Relaxed point defects in MgZn2O3 (Imm2)

Each is one defect in a periodic cell, named by the atoms that it adds and removes. Nearby atoms may have rearranged, and its site needn't be the most stable one. Unless it was free, the lattice is the bulk crystal's, which may come from another functional.

One O vacancy (Mg16O47Zn32), relaxed in HSE06:
95
Lattice="6.4746 0 -9.1 6.4746 0 9.1 -6.4746 -9.6864 0" pbc="T T T"
O 1.61 -6.453 -7.959
O 4.86 -3.23 -7.967
Zn 1.481 -8.04 -6.764
Mg 1.62 -4.843 -6.826
Mg 4.856 -4.834 -6.824
Zn 4.853 -1.601 -6.844
O 3.184 -8.082 -5.708
O 3.238 -4.835 -5.716
O 3.238 -1.602 -5.694
O 6.475 -1.595 -5.689
Zn 0 -6.575 -4.693
Zn 3.221 -6.455 -4.578
Zn 3.235 -3.225 -4.563
Zn 6.475 -3.234 -4.557
Mg 6.475 -0.06 -4.5
O -1.579 -6.465 -3.458
O 1.579 -6.465 -3.458
O -1.618 -9.683 -3.438
O 1.618 -9.683 -3.438
O 4.846 -6.445 -3.432
O 1.617 -3.241 -3.414
O 4.854 -3.232 -3.41
O 8.095 -3.232 -3.41
Zn -1.613 -8.062 -2.287
Zn 1.613 -8.062 -2.287
Zn 4.853 -8.071 -2.301
Mg -1.606 -4.86 -2.294
Mg 1.606 -4.86 -2.294
Mg 4.85 -4.846 -2.279
Zn 1.615 -1.608 -2.293
Zn 4.844 -1.612 -2.269
Zn 8.105 -1.612 -2.269
O 6.475 -8.08 -1.156
O 3.227 -4.851 -1.174
O 0 -4.846 -1.166
O 6.475 -4.846 -1.174
O -3.236 -8.079 -1.146
O 0 -8.081 -1.135
O 3.236 -8.079 -1.146
O 0 -1.586 -1.136
O 3.225 -1.586 -1.127
O 6.475 -1.596 -1.138
O 9.724 -1.586 -1.127
Mg -3.252 -9.666 0.022
Mg 0 -9.681 0.012
Mg 3.252 -9.666 0.022
Mg 6.475 -9.667 0.007
Zn -3.243 -6.458 -0.006
Zn 0 -6.453 -0.005
Zn 3.243 -6.458 -0.006
Zn 6.475 -6.457 -0.021
Zn 0 -3.226 -0.024
Zn 3.23 -3.234 -0.023
Zn 6.475 -3.234 -0.02
Zn 9.72 -3.234 -0.023
O -1.624 -9.683 1.117
O 1.624 -9.683 1.117
O -4.876 -9.643 1.148
O 4.876 -9.643 1.148
O 4.865 -6.453 1.141
O -1.622 -6.441 1.139
O 1.622 -6.441 1.139
O 1.615 -3.23 1.133
O 4.853 -3.245 1.124
O 8.096 -3.245 1.124
Zn -1.642 -8.07 2.267
Zn 1.642 -8.07 2.267
Zn 4.993 -8.04 2.336
Mg 1.618 -4.834 2.276
Mg 4.855 -4.843 2.274
Zn 1.622 -1.601 2.256
Zn 4.856 -1.618 2.255
Zn 8.093 -1.618 2.255
O 0 -8.085 3.399
O 3.291 -8.082 3.392
O 6.475 -4.862 3.384
O 0 -4.836 3.387
O 3.237 -4.835 3.384
O 3.236 -1.602 3.406
O 6.475 -1.614 3.404
Mg -3.242 -9.682 4.54
Mg 3.242 -9.682 4.54
Zn 0 -6.458 4.528
Zn 3.253 -6.455 4.522
Zn 3.239 -3.225 4.537
Zn 6.475 -3.246 4.532
Mg 6.475 -0.005 4.54
O -1.622 -9.684 5.648
O 1.622 -9.684 5.648
O 1.629 -6.445 5.668
O 4.858 -3.241 5.685
Zn 1.622 -8.071 6.799
Mg 1.624 -4.846 6.821
Zn 4.859 -1.608 6.807
O 3.248 -4.851 7.926
